Relaxed structures: F-43m TiCoSb(100) on Pm-3m BaSnO3(100)

2 cells of TiCoSb(100) on 2 of BaSnO3(100), with [001] along [011]; the film is strained by −0.1% and −0.1% in the plane and +0.2% along its normal. The learned potential PET-MAD placed the film on the substrate, for up to three pairs of terminations. DFT then relaxed up to 6 Å on each side of the interface, with the rest of the substrate held and the rest of the film rigid, and the same atoms of each slab alone.

The interface (10 Ba, 16 Co, 30 O, 16 Sb, 10 Sn and 16 Ti atoms), relaxed in r2SCAN+rVV10:
98
Lattice="4.1233 4.1233 0 -4.1233 4.1233 0 0 0 57.6" pbc="T T F"
O 2.059 2.06 7.252
O 2.059 6.183 7.252
Ba -4.122 4.122 7.376
Ba 0.001 4.122 7.376
O 0 2.06 9.313
O -2.061 4.122 9.313
O 2.062 4.122 9.313
Sn -2.063 6.183 9.291
O 0 6.183 9.313
Sn 2.061 6.183 9.291
O -2.063 2.062 11.362
O 2.061 2.062 11.362
Ba -0.003 4.12 11.391
Ba 4.121 4.12 11.391
Sn -2.062 2.062 13.425
O 0 2.062 13.425
Sn 2.062 2.062 13.425
O -2.062 4.123 13.425
O 2.062 4.123 13.425
O 0 6.185 13.425
Ba 0 0 15.487
O -2.062 2.062 15.487
O 2.062 2.062 15.487
Ba 0 4.123 15.487
Sn -2.062 2.062 17.549
O 0 2.062 17.549
Sn 2.062 2.062 17.549
O -2.062 4.123 17.549
O 2.062 4.123 17.549
O 0 6.185 17.549
Ba 0 0 19.61
O -2.062 2.062 19.61
O 2.062 2.062 19.61
Ba 0 4.123 19.61
O -0.008 2.039 21.612
O 2.018 4.13 21.608
Sn -2.052 2.054 21.691
Sn 2.039 2.069 21.674
O -2.057 4.12 21.753
O -0.001 6.179 21.754
Ba 4.04 4.091 23.647
Ba -0.015 4.116 23.672
O -1.829 1.923 23.842
O 1.931 2.275 23.756
O -2.363 4.179 25.303
O 0.058 6.008 25.498
Sn -1.925 6.04 25.807
Sn -2.127 2.277 25.901
O 2.876 4.628 26.49
O -0.575 3.335 26.873
Co 1.396 3.6 27.414
Ti 3.339 3.889 28.411
Ti -0.783 3.584 28.685
Sb 1.147 5.764 28.814
Sb 1.314 1.568 28.863
Co -0.85 1.624 30.157
Co -0.804 5.725 30.277
Sb 3.298 3.696 31.629
Ti 1.253 1.625 31.716
Sb -0.825 3.661 31.677
Ti 1.226 5.741 31.701
Co -2.887 3.682 33.142
Co 1.237 3.682 33.142
Sb 1.238 1.621 34.605
Ti -0.825 3.682 34.604
Ti 3.299 3.682 34.604
Sb 1.238 5.744 34.605
Co -0.825 1.621 36.067
Co -0.825 5.744 36.067
Ti 1.237 1.62 37.53
Sb -0.823 3.683 37.531
Sb 3.3 3.683 37.531
Ti 1.237 5.744 37.53
Co -2.887 3.682 38.993
Co 1.237 3.682 38.993
Sb 1.238 1.621 40.456
Ti -0.825 3.682 40.455
Ti 3.299 3.682 40.455
Sb 1.238 5.744 40.456
Co -0.825 1.621 41.919
Co -0.825 5.744 41.919
Ti 1.237 1.62 43.381
Sb -0.823 3.683 43.382
Sb 3.3 3.683 43.382
Ti 1.237 5.744 43.381
Co -2.887 3.682 44.844
Co 1.237 3.682 44.844
Sb 1.24 1.619 46.267
Ti -0.822 3.682 46.338
Ti 3.3 3.683 46.338
Sb 1.238 5.746 46.268
Co -0.823 1.624 47.747
Co -0.824 5.748 47.749
Ti 1.239 1.428 49.087
Ti 1.239 5.942 49.091
Sb -0.616 3.687 49.342
Sb 3.092 3.688 49.342
Co -2.886 3.679 50.381

The strained slab of F-43m TiCoSb(100) alone (16 Co, 16 Sb and 16 Ti atoms), relaxed in r2SCAN+rVV10:
48
Lattice="4.1233 4.1233 0 -4.1233 4.1233 0 0 0 35.84" pbc="T T F"
Co 1.209 3.706 6.554
Sb 1.209 1.453 7.57
Sb 1.209 5.959 7.57
Ti -0.682 3.706 7.788
Ti 3.1 3.706 7.788
Co -0.853 1.643 9.172
Co -0.853 5.766 9.172
Ti 1.209 1.653 10.57
Sb -0.859 3.705 10.639
Sb 3.277 3.705 10.639
Ti 1.209 5.756 10.57
Co -2.915 3.704 12.069
Co 1.209 3.704 12.069
Sb 1.21 1.643 13.532
Ti -0.852 3.704 13.532
Ti 3.271 3.704 13.532
Sb 1.21 5.767 13.532
Co -0.853 1.643 14.995
Co -0.853 5.766 14.995
Ti 1.209 1.642 16.457
Sb -0.851 3.705 16.458
Sb 3.272 3.705 16.458
Ti 1.209 5.766 16.457
Co -2.915 3.704 17.92
Co 1.209 3.704 17.92
Sb 1.21 1.643 19.384
Ti -0.852 3.704 19.383
Ti 3.271 3.704 19.383
Sb 1.21 5.767 19.384
Co -0.853 1.643 20.846
Co -0.853 5.766 20.846
Ti 1.209 1.642 22.308
Sb -0.851 3.705 22.309
Sb 3.272 3.705 22.309
Ti 1.209 5.766 22.308
Co -2.915 3.704 23.771
Co 1.209 3.704 23.771
Sb 1.212 1.641 25.195
Sb 1.21 5.768 25.196
Ti -0.85 3.704 25.265
Ti 3.272 3.705 25.265
Co -0.851 1.646 26.674
Co -0.852 5.77 26.676
Ti 1.211 1.451 28.014
Ti 1.211 5.964 28.018
Sb -0.644 3.709 28.27
Sb 3.064 3.711 28.27
Co -2.914 3.701 29.308

The interface (10 Ba, 16 Co, 30 O, 16 Sb, 10 Sn and 16 Ti atoms), relaxed in r2SCAN+rVV10:
98
Lattice="4.1233 4.1233 0 -4.1233 4.1233 0 0 0 57.6" pbc="T T F"
O -0.001 2.059 7.108
Sn 2.06 2.06 7.127
O -2.059 4.122 7.108
O 2.064 4.122 7.108
O -0.001 6.182 7.108
Sn 2.06 6.184 7.127
Ba -0.002 4.12 9.099
Ba -0.002 8.243 9.099
O -2.062 6.184 9.153
O 2.062 6.184 9.153
O 0.001 2.061 11.209
O -2.059 4.122 11.21
O 2.064 4.122 11.21
Sn -2.061 6.183 11.215
O 0.001 6.184 11.209
Sn 2.062 6.183 11.215
Ba 0 0 13.27
O -2.062 2.062 13.27
O 2.062 2.062 13.27
Ba 0 4.123 13.27
Sn -2.062 2.062 15.331
O 0 2.062 15.331
Sn 2.062 2.062 15.331
O -2.062 4.123 15.331
O 2.062 4.123 15.331
O 0 6.185 15.331
Ba 0 0 17.393
O -2.062 2.062 17.393
O 2.062 2.062 17.393
Ba 0 4.123 17.393
Sn -2.062 2.062 19.454
O 0 2.062 19.454
Sn 2.062 2.062 19.454
O -2.062 4.123 19.454
O 2.062 4.123 19.454
O 0 6.185 19.454
Ba 0 0.001 21.486
O -2.062 2.062 21.536
O 2.062 2.063 21.502
Ba 0 4.124 21.486
Sn -2.061 2.063 23.597
O 0.023 2.064 23.59
Sn 2.062 2.063 23.556
O -2.062 4.146 23.57
O 2.063 4.105 23.573
O -0.022 6.186 23.591
Ba 0.002 0.003 25.54
Ba 0 4.124 25.54
O -2.061 2.066 25.593
O -2.061 6.184 25.701
Co 2.067 2.069 27.558
Sb -2.049 3.979 28.81
Sb 2.075 4.284 28.808
Ti 0.176 2.07 28.997
Ti -0.149 6.193 28.999
Co -4.111 4.131 30.389
Co 0.014 4.133 30.389
Ti -2.048 4.144 31.799
Ti 2.075 4.121 31.798
Sb 0.006 2.071 31.857
Sb 0.021 6.194 31.858
Co -2.048 2.071 33.29
Co -2.048 6.194 33.29
Ti 0.014 2.071 34.753
Sb -2.046 4.133 34.753
Sb 2.077 4.133 34.753
Ti 0.014 6.194 34.753
Co -4.11 4.133 36.216
Co 0.014 4.133 36.216
Sb 0.015 2.071 37.679
Ti -2.048 4.132 37.678
Ti 2.076 4.132 37.678
Sb 0.015 6.195 37.679
Co -2.048 2.071 39.141
Co -2.048 6.194 39.141
Ti 0.014 2.071 40.604
Sb -2.046 4.133 40.605
Sb 2.077 4.133 40.605
Ti 0.014 6.194 40.604
Co -4.11 4.133 42.067
Co 0.014 4.133 42.067
Sb 0.015 2.071 43.53
Ti -2.048 4.132 43.529
Ti 2.076 4.132 43.529
Sb 0.015 6.195 43.53
Co -2.048 2.071 44.993
Co -2.048 6.194 44.993
Sb -2.045 4.131 46.416
Sb 2.077 4.135 46.417
Ti 0.017 2.071 46.486
Ti 0.016 6.195 46.486
Co -4.108 4.136 47.895
Co 0.014 4.136 47.897
Ti -2.046 3.94 49.236
Ti 2.078 4.331 49.24
Sb 0.223 2.075 49.491
Sb -0.193 6.2 49.491
Co -2.048 2.067 50.529
